Relaxed structures from a DFT study of the Σ3 (112)[1-10] symmetric tilt grain boundary in CsCl-type NiAl

They can include metastable forms and reference structures, such as a clean host or a free molecule. Learned potentials proposed many of the starting structures, and made any amorphous part.

One form of the boundary (NiAl), relaxed in r2SCAN:
{"group": "Pmmn", "origin": 2, "cell": {"a": 4.05, "b": 25.951, "c": 4.96}, "sites": [["Al", "2a", 0.25, 0.25, 0.8318], ["Al", "4e", 0.25, 0.0679, 0.4987], ["Al", "4e", 0.25, 0.1581, 0.166], ["Al", "4e", 0.25, 0.5222, 0.8351], ["Al", "4e", 0.25, 0.6128, 0.167], ["Al", "4e", 0.25, 0.6997, 0.5], ["Ni", "2a", 0.25, 0.25, 0.3308], ["Ni", "4e", 0.25, 0.0676, 0.9977], ["Ni", "4e", 0.25, 0.1593, 0.6681], ["Ni", "4e", 0.25, 0.5234, 0.3369], ["Ni", "4e", 0.25, 0.612, 0.6704], ["Ni", "4e", 0.25, 0.7014, 0.9931]]}

One form of the boundary (NiAl), relaxed in r2SCAN:
{"group": "Pmma", "cell": {"a": 28.289, "b": 4.05, "c": 4.96}, "sites": [["Al", "2a", 0, 0, 0], ["Al", "2e", 0.25, 0, 0.9983], ["Al", "4i", 0.083, 0, 0.6657], ["Al", "4i", 0.1657, 0, 0.333], ["Al", "4j", 0.0411, 0.5, 0.3306], ["Al", "4j", 0.1241, 0.5, 0.9997], ["Al", "4j", 0.2038, 0.5, 0.6667], ["Ni", "2c", 0, 0, 0.5], ["Ni", "2e", 0.25, 0, 0.4973], ["Ni", "4i", 0.0826, 0, 0.1648], ["Ni", "4i", 0.1667, 0, 0.8354], ["Ni", "4j", 0.0419, 0.5, 0.8298], ["Ni", "4j", 0.1234, 0.5, 0.4962], ["Ni", "4j", 0.2054, 0.5, 0.1735]]}

The boundary's supercell (88 Al and 88 Ni atoms), relaxed in r2SCAN:
176
Lattice="8.0999 4.9602 0 -8.0999 4.9602 0 0 0 25.9508" pbc="T T T"
Al -1.013 0.815 0.033
Al -5.062 5.775 0.033
Al -1.013 5.775 0.033
Al 3.037 5.775 0.033
Ni -5.063 3.287 0.06
Ni -1.013 3.286 0.061
Ni 3.037 3.287 0.06
Ni -1.013 8.247 0.061
Al -3.038 2.466 1.217
Al 1.012 2.466 1.218
Ni -7.088 4.942 1.209
Ni -3.038 4.941 1.209
Ni 1.012 4.942 1.209
Ni 5.062 4.942 1.209
Al -3.038 7.426 1.217
Al 1.012 7.427 1.217
Ni -1.013 1.626 2.362
Al -5.063 4.122 2.383
Al -1.013 4.122 2.383
Al 3.037 4.122 2.383
Ni -5.062 6.586 2.363
Ni -1.012 6.586 2.362
Ni 3.038 6.587 2.363
Al -1.013 9.082 2.383
Al 1.012 0.809 3.56
Ni -3.038 3.298 3.589
Ni 1.012 3.298 3.589
Ni 5.062 3.298 3.589
Al -3.038 5.769 3.56
Al 1.012 5.769 3.56
Al 5.062 5.769 3.56
Ni 1.012 8.259 3.589
Al -1.013 2.464 4.639
Al 3.037 2.464 4.639
Al -1.013 7.424 4.639
Al 3.037 7.424 4.64
Ni -5.063 4.977 4.682
Ni -1.013 4.978 4.682
Ni 3.037 4.977 4.682
Ni 7.087 4.977 4.682
Ni 1.011 1.623 5.943
Al -3.038 4.109 5.943
Al 1.012 4.109 5.944
Al 5.062 4.109 5.943
Ni -3.038 6.583 5.944
Ni 1.012 6.583 5.943
Ni 5.062 6.584 5.944
Al 1.012 9.069 5.943
Al -1.013 2.468 7.248
Al 3.037 2.469 7.248
Ni -5.063 4.982 7.205
Ni -1.013 4.982 7.205
Ni 3.037 4.983 7.206
Ni 7.087 4.981 7.205
Al -1.013 7.429 7.247
Al 3.037 7.429 7.248
Al 1.012 0.812 8.327
Ni -3.037 3.301 8.298
Ni 1.012 3.302 8.299
Ni 5.062 3.301 8.298
Al -3.038 5.772 8.327
Al 1.012 5.772 8.327
Al 5.062 5.772 8.328
Ni 1.012 8.262 8.298
Ni -1.014 1.629 9.524
Al -5.063 4.126 9.504
Al -1.013 4.125 9.504
Al 3.037 4.125 9.504
Ni -5.063 6.59 9.524
Ni -1.013 6.589 9.524
Ni 3.037 6.588 9.524
Al -1.013 9.086 9.504
Al -3.038 2.47 10.67
Al 1.012 2.47 10.67
Ni -7.087 4.946 10.679
Ni -3.037 4.946 10.68
Ni 1.013 4.946 10.679
Ni 5.062 4.946 10.679
Al -3.038 7.43 10.669
Al 1.012 7.43 10.67
Ni -5.063 3.29 11.826
Ni -1.013 3.29 11.826
Ni 3.037 3.29 11.826
Ni -1.013 8.249 11.827
Al -1.012 0.818 11.854
Al -5.062 5.778 11.854
Al -1.012 5.778 11.854
Al 3.037 5.778 11.854
Ni 1.013 1.674 13.036
Al -3.037 4.145 13.009
Al 1.013 4.145 13.009
Al 5.062 4.145 13.009
Ni -3.037 6.633 13.036
Ni 1.013 6.634 13.037
Ni 5.063 6.633 13.036
Al 1.013 9.106 13.009
Al -1.012 2.494 14.193
Al 3.038 2.494 14.193
Ni -5.062 4.978 14.184
Ni -1.012 4.978 14.184
Ni 3.038 4.979 14.185
Ni 7.088 4.978 14.184
Al -1.012 7.454 14.193
Al 3.038 7.454 14.193
Ni -3.038 3.334 15.338
Ni 1.012 3.334 15.338
Ni 5.062 3.334 15.338
Ni 1.013 8.294 15.338
Al 1.013 0.838 15.358
Al -3.037 5.798 15.359
Al 1.013 5.798 15.359
Al 5.063 5.798 15.358
Al -5.062 4.152 16.536
Al -1.012 4.152 16.535
Al 3.038 4.152 16.536
Al -1.012 9.112 16.536
Ni -1.012 1.662 16.564
Ni -5.062 6.622 16.564
Ni -1.012 6.622 16.565
Ni 3.038 6.623 16.564
Al -3.037 2.496 17.615
Al 1.013 2.496 17.615
Al -3.037 7.456 17.615
Al 1.013 7.457 17.615
Ni -7.087 4.944 17.657
Ni -3.037 4.943 17.658
Ni 1.013 4.942 17.658
Ni 5.063 4.943 17.657
Al -1.012 0.851 18.919
Ni -5.062 3.337 18.919
Ni -1.012 3.337 18.919
Ni 3.038 3.337 18.919
Al -5.062 5.811 18.919
Al -1.012 5.811 18.919
Al 3.038 5.811 18.919
Ni -1.011 8.298 18.919
Al -3.037 2.491 20.223
Al 1.013 2.492 20.223
Ni -7.087 4.939 20.181
Ni -3.037 4.937 20.181
Ni 1.013 4.938 20.181
Ni 5.063 4.938 20.181
Al -3.037 7.452 20.223
Al 1.013 7.452 20.223
Ni -1.012 1.659 21.274
Al -5.062 4.149 21.303
Al -1.012 4.149 21.303
Al 3.038 4.148 21.303
Ni -5.062 6.619 21.273
Ni -1.012 6.619 21.274
Ni 3.037 6.619 21.273
Al -1.012 9.109 21.303
Al 1.013 0.835 22.48
Ni -3.037 3.332 22.499
Ni 1.013 3.331 22.499
Ni 5.063 3.331 22.5
Al -3.037 5.795 22.48
Al 1.013 5.795 22.48
Al 5.063 5.795 22.48
Ni 1.014 8.291 22.5
Al -1.012 2.49 23.645
Al 3.038 2.49 23.645
Al -1.012 7.45 23.645
Al 3.038 7.45 23.645
Ni -5.062 4.974 23.655
Ni -1.013 4.975 23.654
Ni 3.037 4.975 23.655
Ni 7.087 4.974 23.654
Ni 1.013 1.671 24.802
Al -3.037 4.142 24.83
Al 1.012 4.142 24.829
Al 5.062 4.142 24.83
Ni -3.037 6.631 24.801
Ni 1.013 6.63 24.802
Ni 5.063 6.631 24.801
Al 1.012 9.102 24.829

The cleaved cell (22 Al and 22 Ni atoms), relaxed in r2SCAN:
44
Lattice="4.05 0 0 0 4.9602 0 0 0 38.9508" pbc="T T F"
Al 1.013 4.089 7.191
Ni 1.013 1.561 7.335
Al 3.038 2.467 8.181
Ni 3.038 0.009 8.284
Al 1.013 0.791 9.522
Ni 1.013 3.272 9.49
Ni 3.038 1.669 10.63
Al 3.038 4.133 10.615
Al 1.013 2.46 11.819
Ni 1.013 4.932 11.827
Al 3.038 0.821 12.977
Ni 3.038 3.294 12.962
Al 1.013 4.134 14.149
Ni 1.013 1.66 14.168
Ni 3.038 0 15.313
Al 3.038 2.478 15.331
Al 1.013 0.826 16.495
Ni 1.013 3.322 16.478
Ni 3.038 1.651 17.711
Al 3.038 4.14 17.673
Al 1.013 2.486 18.755
Ni 1.013 4.933 18.798
Al 3.038 0.849 20.062
Ni 3.038 3.335 20.066
Ni 1.013 4.955 21.32
Al 1.013 2.507 21.369
Ni 3.038 1.667 22.415
Al 3.038 4.159 22.45
Al 1.013 0.847 23.628
Ni 1.013 3.344 23.65
Ni 3.038 0.028 24.801
Al 3.038 2.501 24.786
Ni 1.013 1.686 25.968
Al 1.013 4.165 25.982
Al 3.038 0.841 27.13
Ni 3.038 3.305 27.13
Ni 1.013 0.051 28.323
Al 1.013 2.514 28.334
Al 3.038 4.138 29.427
Ni 3.038 1.661 29.458
Ni 1.013 3.356 30.666
Al 1.013 0.855 30.767
Ni 3.038 4.912 31.611
Al 3.038 2.481 31.759
